Relaxed surfaces of VO4H3 (C2)

Miller indices refer to the conventional cell with roughly a = 11.5 Å, b = 3.6 Å, c = 16.8 Å, beta = 101.9°. A slab's termination, or an adsorbate's site, needn't be the most stable one. Unless it was free, the lattice is the bulk crystal's, which may come from another functional.

A (001) slab (12 H, 16 O and 4 V atoms), relaxed in r2SCAN+rVV10:
32
Lattice="3.5894 0 0 -1.7947 5.7488 0 0 0 30.34" pbc="T T F"
O 1.825 3.426 7.308
V 1.825 3.315 8.864
O 1.819 1.509 9.087
O 0.029 3.706 9.309
O 1.824 5.263 9.392
V 0.03 5.657 9.79
O 1.821 0.147 11.359
O 1.777 3.05 11.389
H 1.758 2.083 11.488
H 2.493 3.34 12.011
H 0.68 3.59 12.668
O -0.072 3.688 13.289
H -0.023 2.915 13.907
H -0.002 5.01 14.384
O 0.049 1.768 15.142
H 1.112 0.48 15.165
H 2.906 1.107 15.175
O 0.049 5.567 15.199
H -0.002 2.325 15.956
H -0.024 4.42 16.433
O -0.072 3.647 17.051
H 0.679 3.745 17.672
H -1.097 3.995 18.329
H 1.758 5.252 18.852
O 0.026 1.439 18.981
O 1.776 4.285 18.951
V 0.03 1.678 20.55
O 1.824 2.072 20.948
O 0.029 3.629 21.031
O 0.024 0.077 21.253
V 1.825 4.02 21.476
O 1.825 3.909 23.032

A (001) slab (24 H, 32 O and 8 V atoms), relaxed in r2SCAN+rVV10 with the first 38 atoms held:
64
Lattice="3.5894 0 0 -1.7947 5.7488 0 0 0 46.3468" pbc="T T F"
H -0.002 5.009 14.388
O 0.052 1.767 15.14
H 1.114 0.481 15.166
H 2.909 1.105 15.174
O 0.052 5.568 15.2
H -0.002 2.326 15.952
H -0.022 4.42 16.431
O -0.075 3.644 17.046
H 0.675 3.737 17.671
H -1.099 3.976 18.322
O 1.774 4.259 18.949
H 1.765 5.227 18.879
O 0.027 1.521 19.041
V 0.029 1.692 20.616
O 1.823 2.078 21.004
O 0.028 3.653 21.049
O 0.022 0.03 21.183
V 1.825 4.021 21.484
O 1.825 3.971 23.06
O 0.031 1.778 23.287
V 0.03 1.728 24.862
O -1.772 5.719 25.164
O 1.823 2.096 25.298
O 0.028 3.671 25.343
V 1.824 4.057 25.73
O 1.821 4.227 27.306
O -0.02 1.49 27.398
H -0.029 0.522 27.468
H 0.696 1.773 28.024
H 2.469 2.012 28.675
O 1.72 2.105 29.301
H 1.772 1.329 29.916
H 1.793 3.423 30.394
O 1.847 0.181 31.146
O 1.847 3.982 31.207
H 1.114 4.643 31.173
H -0.68 5.268 31.18
H 1.793 0.739 31.959
O 1.825 3.426 7.308
V 1.825 3.315 8.864
O 1.819 1.509 9.087
O 0.029 3.706 9.309
O 1.824 5.263 9.392
V 0.03 5.657 9.79
O 1.821 0.147 11.359
O 1.777 3.05 11.389
H 1.758 2.083 11.488
H 2.493 3.34 12.011
H 0.68 3.59 12.668
O -0.072 3.688 13.289
H -0.023 2.915 13.907
H 1.771 2.834 32.439
O 1.722 2.061 33.057
H 2.474 2.158 33.679
H 0.698 2.409 34.336
H -0.037 3.666 34.859
O -0.018 2.698 34.958
O 0.026 5.602 34.988
V 1.825 0.092 36.557
O 0.029 0.485 36.955
O 1.824 2.043 37.038
O 0.024 4.24 37.259
V 0.03 2.434 37.483
O 0.03 2.323 39.038
